Relaxed structures: CH on ZrS2

In the stack, the two sheets are strained by up to about 3% to share a cell.

The stack (C18H18S8Zr4), relaxed in r2SCAN+rVV10:
48
Lattice="7.4675 0 0 -3.7337 6.467 0 0 0 22.3243" pbc="T T F"
S 0 2.156 7.023
S 3.734 2.156 7.023
S -1.867 5.389 7.023
S 1.867 5.389 7.022
Zr 0 0 8.439
Zr 3.734 0 8.439
Zr -1.867 3.234 8.439
Zr 1.867 3.234 8.439
S 1.866 1.078 9.865
S 5.601 1.077 9.864
S 0 4.312 9.865
S 3.733 4.312 9.864
H 0.31 1.607 12.647
H 2.8 1.608 12.649
H -0.935 3.762 12.649
H 1.555 3.763 12.647
H -2.179 5.918 12.647
H 0.31 5.919 12.647
H 2.799 5.918 12.647
H 5.288 1.608 12.651
H 4.044 3.762 12.651
C 0.31 1.607 13.753
C 2.8 1.607 13.754
C 5.288 1.607 13.756
C -0.935 3.762 13.754
C 1.555 3.763 13.753
C 4.044 3.762 13.756
C -2.179 5.918 13.753
C 0.31 5.919 13.753
C 2.799 5.918 13.753
C 0.31 0.17 14.221
C 2.799 0.17 14.222
C 5.288 0.17 14.222
C -0.935 2.326 14.223
C 1.555 2.326 14.222
C 4.044 2.326 14.224
C -2.179 4.482 14.223
C 0.31 4.482 14.222
C 2.799 4.482 14.222
H 0.31 0.17 15.328
H 2.799 0.17 15.328
H 5.288 0.169 15.329
H -0.934 2.326 15.329
H 1.554 2.326 15.328
H 4.043 2.325 15.331
H -2.179 4.482 15.329
H 0.31 4.482 15.328
H 2.798 4.482 15.329
